Relaxed point defects in InNi3N (Pm-3m)

Each is one defect in a periodic cell, named by the atoms that it adds and removes. Nearby atoms may have rearranged, and its site needn't be the most stable one. Unless it was free, the lattice is the bulk crystal's, which may come from another functional.

One N vacancy (In12N11Ni36), relaxed in r2SCAN:
59
Lattice="3.8372 7.6745 3.8372 3.8372 3.8372 -7.6745 -7.6745 3.8372 3.8372" pbc="T T T"
Ni 1.927 3.837 -5.757
Ni 0.011 5.756 -5.753
N 1.935 5.758 -5.754
Ni 3.836 5.756 -5.757
In 3.866 7.647 -3.867
In 0 3.838 -3.836
Ni -1.922 5.763 -3.838
Ni 1.926 5.757 -3.838
In -3.81 7.702 -3.81
In -0.028 7.702 -3.808
Ni 5.759 9.586 -3.836
Ni -0.001 1.921 -1.911
Ni -1.917 3.849 -1.917
Ni 1.921 3.836 -1.912
Ni -3.838 5.763 -1.922
N -1.92 5.768 -1.92
Ni -0.001 5.76 -1.919
N 1.918 5.756 -1.918
Ni 3.838 5.754 -1.926
Ni -1.919 7.67 -1.919
Ni 1.912 7.675 -1.921
Ni 0.001 9.593 -1.917
N 1.902 9.591 -1.921
Ni 3.826 9.593 -1.922
N 5.756 9.593 -1.919
Ni 1.91 11.512 -1.917
Ni -1.911 1.921 -0.001
In -3.836 3.838 0
In 0.029 3.813 0.029
Ni -5.753 5.756 0.011
Ni -1.919 5.76 -0.001
Ni 1.919 5.751 0.001
In -3.808 7.702 -0.028
In -0.029 7.698 -0.029
In 3.836 7.674 0
Ni -1.917 9.593 0.001
Ni 1.911 9.591 0.001
In -0.027 11.484 -0.027
Ni -5.757 3.837 1.927
Ni -1.912 3.836 1.921
Ni 1.919 3.842 1.919
N 1.92 5.744 1.92
N -5.754 5.758 1.935
Ni -3.838 5.757 1.926
N -1.918 5.756 1.918
Ni 0.001 5.751 1.919
Ni -1.921 7.675 1.912
Ni 1.917 7.663 1.917
N -1.921 9.591 1.902
Ni 0.001 9.591 1.911
N 1.919 9.593 1.919
Ni -1.917 11.512 1.91
Ni -5.757 5.756 3.836
Ni -1.926 5.754 3.838
In 0 7.674 3.836
Ni -1.922 9.593 3.826
In -3.867 7.647 3.866
Ni -3.836 9.586 5.759
N -1.919 9.593 5.756
